Relaxed point defects in AgSbTe (Pnma)

Each is one defect in a periodic cell, named by the atoms that it adds and removes. Nearby atoms may have rearranged, and its site needn't be the most stable one. Unless it was free, the lattice is the bulk crystal's, which may come from another functional.

One Ag vacancy (Ag15Sb16Te16), relaxed in r2SCAN+rVV10:
47
Lattice="0 9.069 -6.4858 0 0 -12.9716 -13.3014 0 -25.9431" pbc="T T T"
Te -11.092 7.912 -39.942
Sb -12.834 1.134 -36.699
Sb -12.957 5.659 -36.568
Ag -9.109 7.921 -35.043
Te -11.092 3.424 -33.456
Te -11.224 8.224 -33.278
Ag -10.962 5.797 -32.063
Ag -10.987 1.134 -31.921
Te -8.866 5.648 -30.185
Sb -13.044 1.134 -30.056
Te -8.841 1.134 -30.149
Sb -12.957 5.677 -30.082
Ag -8.958 8.047 -28.779
Ag -9.109 3.416 -28.557
Sb -6.944 7.955 -26.854
Te -11.224 3.112 -26.792
Sb -6.946 3.397 -26.801
Ag -10.962 5.539 -25.577
Sb -6.425 1.134 -25.009
Sb -6.421 5.698 -25.044
Te -9.004 1.134 -23.984
Te -8.866 5.688 -23.699
Ag -4.341 5.674 -23.216
Ag -8.958 3.29 -22.294
Te -4.465 3.407 -21.655
Te -4.488 7.925 -21.635
Sb -6.944 3.381 -20.368
Sb -6.946 7.939 -20.316
Ag -2.299 7.931 -19.934
Sb -6.413 1.134 -18.553
Sb -6.421 5.639 -18.558
Te -2.126 5.644 -18.411
Ag -4.359 1.134 -16.689
Ag -4.341 5.662 -16.73
Sb -0.202 7.997 -15.405
Sb -0.242 3.418 -15.306
Te -4.465 7.929 -15.169
Te -4.488 3.411 -15.149
Ag -2.225 7.942 -13.513
Ag -2.299 3.405 -13.449
Te -2.086 1.134 -11.913
Te -2.126 5.692 -11.926
Ag -4.311 1.134 -10.228
Sb -0.202 3.339 -8.919
Sb -0.242 7.918 -8.821
Ag -2.225 3.394 -7.027
Te -2.186 1.134 -5.452
